Relaxed crystal structures

PbO·2H2O (Cmc21), relaxed in r2SCAN+rVV10:
{"group": "Cmc2_1", "cell": {"a": 3.783, "b": 22.86, "c": 4.206}, "sites": [["Pb", "4a", 0, 0.1984, 0.5], ["O", "4a", 0, 0.2451, -0.0003], ["O", "4a", 0, 0.0575, 0.0036], ["O", "4a", 0, 0.5526, 0.5034], ["H", "8b", 0.2019, 0.0569, 0.1461], ["H", "8b", 0.2019, 0.5545, 0.6455]]}

Pb(OH)4 (P21), no spin, relaxed in r2SCAN+rVV10:
{"group": "P2_1", "cell": {"a": 5.913, "b": 5.662, "c": 5.721, "beta": 121.47}, "sites": [["Pb", "2a", 0.7609, 0, 0.0134], ["O", "2a", 0.9891, 0.3305, 0.115], ["O", "2a", 0.5168, 0.6738, 0.8936], ["O", "2a", 1.0032, 0.875, 0.4109], ["O", "2a", 0.5045, 0.1044, 0.5989], ["H", "2a", 1.0166, 0.3839, 0.2929], ["H", "2a", 0.4689, 0.6377, 0.7054], ["H", "2a", 0.162, 0.9742, 0.4832], ["H", "2a", 0.5048, 0.2759, 0.5991]]}

Pb(OH)Cl·2H2O (P21), no spin, relaxed in r2SCAN+rVV10:
{"group": "P2_1", "cell": {"a": 6.965, "b": 4.098, "c": 9.069, "beta": 110.62}, "sites": [["Pb", "2a", 0.2532, 0.25, 0.0669], ["Cl", "2a", 0.6459, 0.7483, 0.2114], ["O", "2a", 0.9047, 0.2487, 0.0667], ["O", "2a", 0.2607, 0.744, 0.3184], ["O", "2a", 0.1063, 0.2284, 0.4232], ["H", "2a", 0.8927, 0.2455, 0.1702], ["H", "2a", 0.2101, 0.9313, 0.3663], ["H", "2a", 0.4072, 0.7699, 0.3435], ["H", "2a", 0.1685, 0.4275, 0.3991], ["H", "2a", 0.1446, 0.2254, 0.5373]]}

PbCl2·2H2O (P21), relaxed in r2SCAN+rVV10:
{"group": "P2_1", "cell": {"a": 7.863, "b": 4.317, "c": 7.464, "beta": 88.46}, "sites": [["Pb", "2a", 0.2499, 0.25, 0.081], ["Cl", "2a", 0.8628, 0.2279, 0.1413], ["Cl", "2a", 0.4943, 0.7313, 0.1982], ["O", "2a", 0.2145, 0.1944, 0.514], ["O", "2a", 0.1169, 0.6916, 0.3381], ["H", "2a", 0.1939, 0.4021, 0.4633], ["H", "2a", 0.3117, 0.2065, 0.5917], ["H", "2a", 0.1599, 0.8706, 0.4056], ["H", "2a", 0.9938, 0.689, 0.3616]]}

PbCl2·2H2O (P1), no spin, relaxed in r2SCAN+rVV10:
{"group": "P1", "cell": {"a": 7.645, "b": 4.368, "c": 8.151, "alpha": 78.5, "beta": 96.17, "gamma": 88.75}, "sites": [["Pb", "1a", 0.2499, 0.25, 0.081], ["Pb", "1a", 0.7243, 0.7516, 0.9192], ["Cl", "1a", 0.8786, 0.1561, 0.1338], ["Cl", "1a", 0.1085, 0.7858, 0.8545], ["Cl", "1a", 0.504, 0.6625, 0.1895], ["Cl", "1a", 0.4829, 0.2997, 0.8133], ["O", "1a", 0.3329, -0.1159, 0.5182], ["O", "1a", 0.6975, 0.8731, 0.5903], ["O", "1a", 0.1753, 0.4391, 0.366], ["O", "1a", 0.8409, 0.4158, 0.4641], ["H", "1a", 0.2372, 0.603, 0.4136], ["H", "1a", 0.5702, 0.892, 0.5523], ["H", "1a", 0.2762, 1.0948, 0.4753], ["H", "1a", 0.7952, 0.5883, 0.5123], ["H", "1a", 1.0556, 0.4399, 0.4003], ["H", "1a", 0.7745, 0.4467, 0.3532], ["H", "1a", 0.2974, -0.1796, 0.6304], ["H", "1a", 0.7481, 0.0763, 0.5463]]}

PbCl2·2H2O (P1), no spin, relaxed in r2SCAN+rVV10:
{"group": "P1", "cell": {"a": 4.607, "b": 4.64, "c": 7.916, "alpha": 86.49, "beta": 87.6, "gamma": 60.23}, "sites": [["Pb", "1a", 0, 0, 0], ["Cl", "1a", 0.33, 0.3185, 0.1335], ["Cl", "1a", 0.6726, 0.6793, 0.8148], ["O", "1a", 0.9864, 0.9759, 0.3297], ["O", "1a", 0.6499, 0.6332, 0.4219], ["H", "1a", 0.769, 0.3989, 0.3919], ["H", "1a", 0.2213, 0.8443, 0.3659], ["H", "1a", 0.8767, 0.8447, 0.364], ["H", "1a", 0.6556, 0.6289, 0.5452]]}

Pb2(OH)Cl3·4H2O (P1), no spin, relaxed in r2SCAN+rVV10:
{"group": "P1", "cell": {"a": 7.418, "b": 4.25, "c": 8.326, "alpha": 82.45, "beta": 98.34, "gamma": 89.52}, "sites": [["Pb", "1a", 0.235, 0.24, 0.081], ["Pb", "1a", 0.7454, 0.7516, 0.9465], ["O", "1a", 0.9083, 0.2032, 0.0822], ["H", "1a", 0.8819, 0.172, 0.1933], ["Cl", "1a", 0.1147, 0.7764, 0.8522], ["Cl", "1a", 0.5227, 0.6921, 0.2108], ["Cl", "1a", 0.4876, 0.2809, 0.8273], ["O", "1a", 0.34, 0.8356, 0.5366], ["O", "1a", 0.7156, 0.81, 0.6223], ["O", "1a", 0.1761, 0.3878, 0.3755], ["O", "1a", 0.8336, 0.3563, 0.4665], ["H", "1a", 0.2429, 0.556, 0.4298], ["H", "1a", 0.5831, 0.8193, 0.5845], ["H", "1a", 0.2871, 0.046, 0.4878], ["H", "1a", 0.8096, 0.517, 0.538], ["H", "1a", 0.0541, 0.3875, 0.4088], ["H", "1a", 0.7357, 0.414, 0.3749], ["H", "1a", 0.3046, 0.8002, 0.6453], ["H", "1a", 0.762, 0.0097, 0.571]]}

PbCl2·2H2O (P1), relaxed in r2SCAN+rVV10:
{"group": "P1", "cell": {"a": 4.601, "b": 4.618, "c": 7.722, "alpha": 79.11, "beta": 78.91, "gamma": 60.36}, "sites": [["Pb", "1a", 0, 0, 0], ["Cl", "1a", 0.301, 0.2995, 0.14], ["Cl", "1a", 0.7072, 0.7, 0.8017], ["O", "1a", 0.9132, 0.9352, 0.3438], ["O", "1a", 0.5523, 0.5773, 0.4462], ["H", "1a", 0.6773, 0.3446, 0.4166], ["H", "1a", 0.1357, 0.7991, 0.3877], ["H", "1a", 0.7935, 0.8022, 0.3798], ["H", "1a", 0.5643, 0.5656, 0.5718]]}

PbCl2·2H2O (Cm), relaxed in r2SCAN:
{"group": "Cm", "cell": {"a": 8.117, "b": 4.636, "c": 8.049, "beta": 90.76}, "sites": [["Pb", "2a", 0, 0, 0], ["O", "2a", 0.0009, 0, 0.3258], ["O", "2a", 0.6689, 0, 0.4224], ["H", "2a", 0.6716, 0, 0.5435], ["H", "2a", 0.7848, 0, 0.3896], ["H", "4b", 0.0641, 0.1706, 0.3619], ["Cl", "2a", 0.336, 0, 0.1298], ["Cl", "2a", 0.6663, 0, 0.8178]]}
